Relaxed structures: P63/mmc AuSn(10-11) on Cmc21 Ag2GeS3(100)

3 cells of AuSn(10-11) on 2 of Ag2GeS3(100), with [01-1-1] along [01-1]; the film is strained by +3.9% and −1.1% in the plane and −1.5% along its normal. The learned potential PET-MAD placed the film on the substrate, for up to three pairs of terminations. DFT then relaxed up to 6 Å on each side of the interface, with the rest of the substrate held and the rest of the film rigid, and the same atoms of each slab alone.

The interface (32 Ag, 24 Au, 16 Ge, 48 S and 24 Sn atoms), relaxed in r2SCAN+rVV10:
144
Lattice="6.4303 6.995 0 -6.4303 6.995 0 0 0 48" pbc="T T F"
S 0.734 2.043 7.111
S -2.487 4.957 7.105
S 3.943 4.957 7.105
S 0.734 9.038 7.111
Ag -0.207 4.227 7.754
Ag -3.414 9.761 7.758
Ag 3.017 9.761 7.758
Ag -0.207 11.222 7.754
Ge 0.211 1.108 8.992
Ge -3.006 5.888 8.989
Ge 3.424 5.888 8.989
Ge 0.211 8.103 8.992
S -5.331 6.005 9.056
S 1.099 6.005 9.056
S -2.115 7.984 9.063
S 4.315 7.984 9.063
Ag 0.007 4.477 10.841
Ag -3.212 9.515 10.84
Ag 3.218 9.515 10.84
Ag 0.007 11.472 10.841
S 0.745 2.107 10.858
S -2.469 4.891 10.857
S 3.961 4.891 10.857
S 0.745 9.102 10.858
S 0.715 5.635 13.026
S -2.5 8.355 13.026
S 3.93 8.355 13.026
S 0.715 12.63 13.026
Ag -0.008 1.037 13.07
Ag -3.224 5.958 13.07
Ag 3.207 5.958 13.07
Ag -0.008 8.032 13.07
S 1.06 2.51 14.872
S -2.155 4.485 14.872
Ge 0.181 4.618 14.872
Ge -3.034 9.372 14.872
Ge 3.397 9.372 14.872
S 1.06 9.505 14.872
S -2.155 11.48 14.872
Ge 0.181 11.613 14.872
Ag -0.008 1.037 16.674
S 0.715 5.635 16.718
Ag -3.224 5.958 16.674
Ag 3.207 5.958 16.674
Ag -0.008 8.032 16.674
S -2.5 8.355 16.718
S 3.93 8.355 16.718
S 0.715 12.63 16.718
S 0.715 2.138 18.881
Ag -0.008 4.535 18.925
S -2.5 4.857 18.881
S 3.93 4.857 18.881
S 0.715 9.133 18.881
Ag -3.224 9.455 18.925
Ag 3.207 9.455 18.925
Ag -0.008 11.53 18.925
Ge 0.181 1.121 20.727
Ge -3.034 5.874 20.727
Ge 3.397 5.875 20.727
S -5.37 6.007 20.727
S 1.06 6.007 20.727
S -2.155 7.983 20.727
S 4.275 7.983 20.727
Ge 0.181 8.116 20.727
Ag -0.008 4.535 22.529
Ag -3.224 9.455 22.529
Ag 3.207 9.455 22.529
Ag -0.008 11.53 22.529
S 0.715 2.138 22.573
S -2.5 4.857 22.573
S 3.93 4.857 22.573
S 0.715 9.133 22.573
S 0.789 5.51 24.73
Ag -0.027 7.878 24.697
S -2.525 8.294 24.659
S 4.038 8.362 24.699
S 0.746 12.653 24.72
Ag 3.29 5.967 24.816
Ag 0.124 1.106 24.888
Ag -3.159 5.84 24.886
S 1.102 9.463 26.445
Ge -2.997 9.317 26.513
Ge 0.222 4.542 26.593
Ge 3.432 9.304 26.559
S -2.121 11.431 26.628
Ge 0.259 11.604 26.564
S 1.095 2.435 26.837
S -2.113 4.446 26.76
S 0.949 5.832 28.237
S -2.371 8.061 28.208
S 3.893 8.151 28.362
S 0.83 12.468 28.47
Ag 0.18 8.414 28.608
Ag -0.03 0.807 28.79
Ag 3.456 5.374 28.958
Ag -3.021 5.6 28.955
Au -2.017 9.691 30.006
Au 2.372 8.991 30.221
Sn 0.259 5.065 30.651
Au 0.353 2.479 31.026
Sn -4 4.487 31.344
Sn -1.757 11.841 31.44
Au -1.905 6.393 31.483
Au 2.397 6.465 31.577
Au -6.042 6.687 31.563
Sn 0.1 8.464 31.62
Sn -3.745 8.372 31.788
Sn 4.466 8.381 31.902
Au 2.502 4.067 33.148
Au -1.888 4.038 33.212
Au 0.322 11.181 33.177
Sn -1.843 6.646 34.337
Sn -6.085 6.743 34.429
Sn 2.449 6.665 34.386
Au 0.293 8.55 34.476
Au -3.94 8.626 34.596
Au 4.597 8.601 34.663
Sn 0.324 3.56 34.893
Sn -1.784 10.534 34.916
Sn 2.388 10.505 34.934
Au -3.964 6.226 36.166
Au 0.322 6.226 36.166
Au 4.609 6.226 36.166
Sn -3.969 8.825 37.513
Sn 0.318 8.825 37.513
Sn 4.605 8.825 37.513
Au 0.321 3.765 37.727
Au -1.823 10.76 37.727
Au 2.464 10.76 37.727
Sn -1.819 5.676 37.918
Sn 2.468 5.677 37.918
Sn 0.325 12.671 37.918
Au 0.311 1.212 39.287
Au -1.832 8.207 39.287
Au 2.455 8.207 39.287
Sn 0.3 3.777 40.568
Sn -1.843 10.772 40.568
Sn 2.444 10.772 40.568
Au -1.839 5.455 40.697
Au 2.448 5.455 40.697
Au 0.305 12.45 40.697
Sn -3.978 7.363 40.963
Sn 0.309 7.363 40.963
Sn 4.596 7.363 40.963

The strained slab of P63/mmc AuSn(10-11) alone (24 Au and 24 Sn atoms), relaxed in r2SCAN+rVV10:
48
Lattice="6.4303 6.995 0 -6.4303 6.995 0 0 0 24" pbc="T T F"
Au 0.317 2.175 6.846
Au -1.827 9.17 6.846
Au 2.46 9.17 6.846
Sn -3.97 4.767 7.304
Sn 0.317 4.767 7.304
Sn -1.827 11.762 7.304
Au -1.827 6.469 7.802
Au 2.46 6.469 7.802
Au 0.316 13.464 7.802
Sn -3.97 8.264 8.154
Sn 0.317 8.264 8.154
Sn 4.604 8.264 8.154
Au -1.825 4.061 9.276
Au 2.462 4.061 9.276
Au 0.319 11.056 9.276
Sn -6.11 6.671 10.668
Sn -1.823 6.671 10.668
Sn 2.464 6.671 10.668
Au -3.967 8.642 10.899
Au 0.32 8.642 10.899
Au 4.607 8.642 10.899
Sn 0.319 3.589 11.085
Sn -1.824 10.584 11.085
Sn 2.463 10.584 11.085
Au -3.966 6.19 12.4
Au 0.321 6.19 12.4
Au 4.608 6.19 12.4
Sn -3.97 8.789 13.748
Sn 0.317 8.789 13.748
Sn 4.603 8.789 13.748
Au 0.32 3.729 13.962
Au -1.824 10.724 13.962
Au 2.463 10.724 13.962
Sn -1.82 5.64 14.152
Sn 2.467 5.64 14.152
Sn 0.323 12.635 14.152
Au 0.31 1.175 15.521
Au -1.834 8.17 15.521
Au 2.453 8.17 15.521
Sn 0.299 3.74 16.802
Sn -1.845 10.735 16.802
Sn 2.442 10.735 16.802
Au -1.84 5.418 16.931
Au 2.447 5.418 16.931
Au 0.303 12.413 16.931
Sn -3.979 7.326 17.197
Sn 0.308 7.326 17.197
Sn 4.595 7.326 17.197

The interface (32 Ag, 24 Au, 16 Ge, 48 S and 24 Sn atoms), relaxed in r2SCAN+rVV10:
144
Lattice="6.4303 6.995 0 -6.4303 6.995 0 0 0 48" pbc="T T F"
S 0.734 2.043 7.008
S -2.487 4.957 7.003
S 3.943 4.957 7.003
S 0.734 9.038 7.008
Ag -0.207 4.227 7.652
Ag -3.414 9.761 7.656
Ag 3.017 9.761 7.656
Ag -0.207 11.222 7.652
Ge 0.211 1.108 8.89
Ge -3.006 5.888 8.887
Ge 3.424 5.888 8.887
Ge 0.211 8.103 8.89
S -5.331 6.005 8.954
S 1.099 6.005 8.954
S -2.115 7.984 8.961
S 4.315 7.984 8.961
Ag 0.007 4.477 10.739
Ag -3.212 9.515 10.738
Ag 3.218 9.515 10.738
Ag 0.007 11.472 10.739
S 0.745 2.107 10.756
S -2.469 4.891 10.755
S 3.961 4.891 10.755
S 0.745 9.102 10.756
S 0.715 5.635 12.924
S -2.5 8.355 12.924
S 3.93 8.355 12.924
S 0.715 12.63 12.924
Ag -0.008 1.037 12.969
Ag -3.224 5.958 12.969
Ag 3.207 5.958 12.969
Ag -0.008 8.032 12.969
S 1.06 2.51 14.77
S -2.155 4.485 14.77
Ge 0.181 4.618 14.77
Ge -3.034 9.372 14.77
Ge 3.397 9.372 14.77
S 1.06 9.505 14.77
S -2.155 11.48 14.77
Ge 0.181 11.613 14.77
Ag -0.008 1.037 16.572
S 0.715 5.635 16.616
Ag -3.224 5.958 16.572
Ag 3.207 5.958 16.572
Ag -0.008 8.032 16.572
S -2.5 8.355 16.616
S 3.93 8.355 16.616
S 0.715 12.63 16.616
S 0.715 2.138 18.779
Ag -0.008 4.535 18.823
S -2.5 4.857 18.779
S 3.93 4.857 18.779
S 0.715 9.133 18.779
Ag -3.224 9.455 18.823
Ag 3.207 9.455 18.823
Ag -0.008 11.53 18.823
Ge 0.181 1.121 20.625
Ge -3.034 5.874 20.625
Ge 3.397 5.875 20.625
S -5.37 6.007 20.625
S 1.06 6.007 20.625
S -2.155 7.983 20.625
S 4.275 7.983 20.625
Ge 0.181 8.116 20.625
Ag -0.008 4.535 22.427
Ag -3.224 9.455 22.427
Ag 3.207 9.455 22.427
Ag -0.008 11.53 22.427
S 0.715 2.138 22.471
S -2.5 4.857 22.471
S 3.93 4.857 22.471
S 0.715 9.133 22.471
S 0.689 5.747 24.534
S 0.755 12.68 24.548
S -2.455 8.391 24.619
Ag -0.019 1.07 24.69
Ag -3.163 5.97 24.703
Ag 3.209 5.998 24.666
S 3.92 8.424 24.694
Ag 0.067 8.191 24.821
Ge 0.254 4.744 26.408
Ge -3.066 9.416 26.432
Ge 0.198 11.784 26.446
S 1.034 2.585 26.484
Ge 3.455 9.466 26.548
S -2.149 11.535 26.51
S -2.118 4.583 26.598
S 1.116 9.674 26.597
S 0.669 13.118 28.109
S 0.936 5.776 28.179
Ag -0.065 8.046 28.211
S -2.573 8.264 28.238
S 4.096 8.273 28.318
Ag -3.284 5.743 28.629
Ag 3.537 5.681 28.677
Ag 0.244 1.818 28.921
Sn -3.905 9.321 30.49
Sn 0.271 9.397 30.597
Sn -2.086 2.393 30.733
Au 0.179 4.098 30.839
Au -2 11.265 30.923
Au 2.412 11.338 30.939
Sn 0.166 12.83 30.892
Sn -1.779 6.003 31.011
Sn 2.224 5.931 31.166
Au 0.231 1.351 32.082
Au -1.898 8.518 32.268
Au 2.268 8.47 32.352
Sn 0.216 3.919 33.627
Sn -1.928 11.045 33.686
Sn 2.305 11.033 33.686
Au -1.963 5.926 33.828
Au 2.351 5.969 33.939
Au 0.194 12.998 33.9
Sn -4.099 7.93 34.036
Sn 0.154 7.914 34.099
Sn 4.512 7.915 34.086
Au -1.949 3.537 35.429
Au 2.338 3.537 35.429
Au 0.194 10.532 35.429
Sn -1.947 6.169 36.72
Sn 2.34 6.169 36.72
Sn 0.196 13.164 36.72
Au -4.092 8.103 36.969
Au 0.195 8.103 36.969
Au 4.481 8.103 36.969
Sn 0.196 3.014 37.194
Sn -1.948 10.009 37.194
Sn 2.339 10.009 37.194
Au -4.092 5.597 38.453
Au 0.195 5.597 38.453
Au 4.481 5.597 38.453
Sn -4.091 8.402 39.705
Sn 0.196 8.402 39.705
Sn 4.483 8.402 39.705
Au 0.196 3.208 40.085
Au -1.947 10.203 40.085
Au 2.34 10.203 40.085
Sn -1.948 4.968 40.34
Sn 2.339 4.968 40.34
Sn 0.196 11.963 40.34
Au 0.195 0.507 41.068
Au -1.949 7.503 41.068
Au 2.338 7.503 41.068

The strained slab of P63/mmc AuSn(10-11) alone (24 Au and 24 Sn atoms), relaxed in r2SCAN+rVV10:
48
Lattice="6.4303 6.995 0 -6.4303 6.995 0 0 0 24" pbc="T T F"
Sn -1.937 2.279 6.727
Sn -4.08 9.274 6.727
Sn 0.207 9.273 6.727
Au 0.202 4.209 7.09
Au -1.942 11.203 7.089
Au 2.345 11.204 7.089
Sn -1.942 5.894 7.178
Sn 2.346 5.893 7.178
Sn 0.201 12.889 7.178
Au 0.209 1.466 8.42
Au -1.933 8.461 8.421
Au 2.353 8.461 8.421
Sn 0.214 3.983 9.83
Sn -1.929 10.977 9.83
Sn 2.357 10.977 9.83
Au -1.932 5.925 10.015
Au 2.355 5.925 10.015
Au 0.212 12.92 10.015
Sn -4.076 7.86 10.217
Sn 0.211 7.86 10.218
Sn 4.498 7.861 10.217
Au -1.928 3.468 11.564
Au 2.359 3.468 11.564
Au 0.216 10.463 11.564
Sn -1.926 6.1 12.855
Sn 2.361 6.1 12.855
Sn 0.217 13.095 12.855
Au -4.071 8.034 13.104
Au 0.216 8.034 13.104
Au 4.503 8.034 13.104
Sn 0.217 2.945 13.329
Sn -1.926 9.94 13.329
Sn 2.36 9.94 13.329
Au -4.071 5.528 14.588
Au 0.216 5.528 14.588
Au 4.503 5.528 14.588
Sn -4.07 8.333 15.841
Sn 0.217 8.333 15.841
Sn 4.504 8.333 15.841
Au 0.217 3.139 16.22
Au -1.926 10.134 16.22
Au 2.361 10.134 16.22
Sn -1.927 4.899 16.475
Sn 2.36 4.899 16.475
Sn 0.217 11.894 16.475
Au 0.216 0.438 17.204
Au -1.927 7.433 17.204
Au 2.36 7.433 17.204
